Relaxed crystal structures

RbGeI3 (Pnma), relaxed in r2SCAN+rVV10:
{"group": "Pnma", "cell": {"a": 10.19, "b": 4.445, "c": 16.782}, "sites": [["Rb", "4c", 0.0767, 0.25, 0.1705], ["Ge", "4c", 0.3412, 0.25, 0.9385], ["I", "4c", 0.2099, 0.25, 0.7897], ["I", "4c", 0.3324, 0.25, 0.5014], ["I", "4c", 0.475, 0.25, 0.1122]]}

TlMgBr3 (Pnma), relaxed in r2SCAN+rVV10:
{"group": "Pnma", "cell": {"a": 9.337, "b": 3.959, "c": 15.214}, "sites": [["Tl", "4c", 0.0574, 0.25, 0.1753], ["Mg", "4c", 0.3382, 0.25, 0.9444], ["Br", "4c", 0.2217, 0.25, 0.79], ["Br", "4c", 0.3279, 0.25, 0.5034], ["Br", "4c", 0.4756, 0.25, 0.1018]]}

TlMgIBr2 (Pnma), relaxed in r2SCAN+rVV10:
{"group": "Pnma", "cell": {"a": 9.346, "b": 4.085, "c": 15.856}, "sites": [["Tl", "4c", 0.0708, 0.25, 0.1752], ["Mg", "4c", 0.3205, 0.25, 0.9429], ["Br", "4c", 0.2046, 0.25, 0.7955], ["Br", "4c", 0.3364, 0.25, 0.4997], ["I", "4c", 0.4692, 0.25, 0.1088]]}

LiPbBr3 (Pnma), relaxed in r2SCAN+rVV10:
{"group": "Pnma", "cell": {"a": 8.745, "b": 4.135, "c": 14.604}, "sites": [["Pb", "4c", 0.1706, 0.25, 0.1827], ["Li", "4c", 0.3468, 0.25, 0.9491], ["Br", "4c", 0.1664, 0.25, 0.8032], ["Br", "4c", 0.3335, 0.25, 0.5324], ["Br", "4c", 0.4925, 0.25, 0.1134]]}

LiHgBr3 (Pnma), relaxed in r2SCAN+rVV10:
{"group": "Pnma", "cell": {"a": 9.411, "b": 4.001, "c": 15.212}, "sites": [["Hg", "4c", 0.2749, 0.75, 0.1758], ["Li", "4c", 0.35, 0.25, 0.9576], ["Br", "4c", 0.1424, 0.25, 0.8276], ["Br", "4c", 0.3339, 0.25, 0.5288], ["Br", "4c", 0.4995, 0.25, 0.1102]]}

TlCaBr3 (Pnma), relaxed in r2SCAN+rVV10:
{"group": "Pnma", "cell": {"a": 9.388, "b": 4.286, "c": 15.614}, "sites": [["Tl", "4c", 0.0725, 0.25, 0.1807], ["Ca", "4c", 0.3255, 0.25, 0.9449], ["Br", "4c", 0.1978, 0.25, 0.7824], ["Br", "4c", 0.3412, 0.25, 0.5136], ["Br", "4c", 0.4814, 0.25, 0.1068]]}
